Relaxed structures from a DFT study of a 5-layer stack of MoS2 in AbA BcB CbC AcA CaC stacking; sites lettered from the bottom, anions in capitals

They can include metastable forms, forms that only their symmetry keeps from distorting, and reference structures, such as a clean host or a free molecule. Many lattices were held, and may come from another functional.

A free-standing sheet (5 Mo and 10 S atoms), relaxed in r2SCAN+rVV10:
15
Lattice="2.7463 -1.5856 0 2.7463 1.5856 0 0 0 43" pbc="T T F"
S 0 0 7.505
Mo 1.831 0 9.063
S 0 0 10.622
S 1.831 0 13.72
Mo 3.662 0 15.277
S 1.831 0 16.837
S 3.662 0 19.945
Mo 1.831 0 21.504
S 3.662 0 23.062
S 0 0 26.152
Mo 3.662 0 27.71
S 0 0 29.269
S 3.662 0 32.386
Mo 0 0 33.946
S 3.662 0 35.504

A free-standing sheet (5 Mo and 10 S atoms), relaxed in rev-vdW-DF2:
15
Lattice="2.7394 -1.5816 0 2.7394 1.5816 0 0 0 43" pbc="T T F"
S 0 0 7.588
Mo 1.826 0 9.158
S 0 0 10.731
S 1.826 0 13.748
Mo 3.653 0 15.319
S 1.826 0 16.892
S 3.653 0 19.932
Mo 1.826 0 21.505
S 3.653 0 23.076
S 0 0 26.093
Mo 3.653 0 27.665
S 0 0 29.238
S 3.653 0 32.279
Mo 0 0 33.852
S 3.653 0 35.423

A free-standing sheet (5 Mo and 10 S atoms), relaxed in optB86b-vdW:
15
Lattice="2.7376 -1.5805 0 2.7376 1.5805 0 0 0 43" pbc="T T F"
S 0 0 7.546
Mo 1.825 0 9.117
S 0 0 10.69
S 1.825 0 13.728
Mo 3.65 0 15.299
S 1.825 0 16.873
S 3.65 0 19.931
Mo 1.825 0 21.504
S 3.65 0 23.076
S 0 0 26.114
Mo 3.65 0 27.687
S 0 0 29.26
S 3.65 0 32.319
Mo 0 0 33.893
S 3.65 0 35.464

A free-standing sheet (5 Mo and 10 S atoms), relaxed in LDA:
15
Lattice="2.7023 -1.5602 0 2.7023 1.5602 0 0 0 43" pbc="T T F"
S 0 0 7.894
Mo 1.802 0 9.45
S 0 0 11.009
S 1.802 0 13.903
Mo 3.603 0 15.46
S 1.802 0 17.02
S 3.603 0 19.946
Mo 1.802 0 21.506
S 3.603 0 23.063
S 0 0 25.961
Mo 3.603 0 27.52
S 0 0 29.079
S 3.603 0 32.005
Mo 0 0 33.564
S 3.603 0 35.121
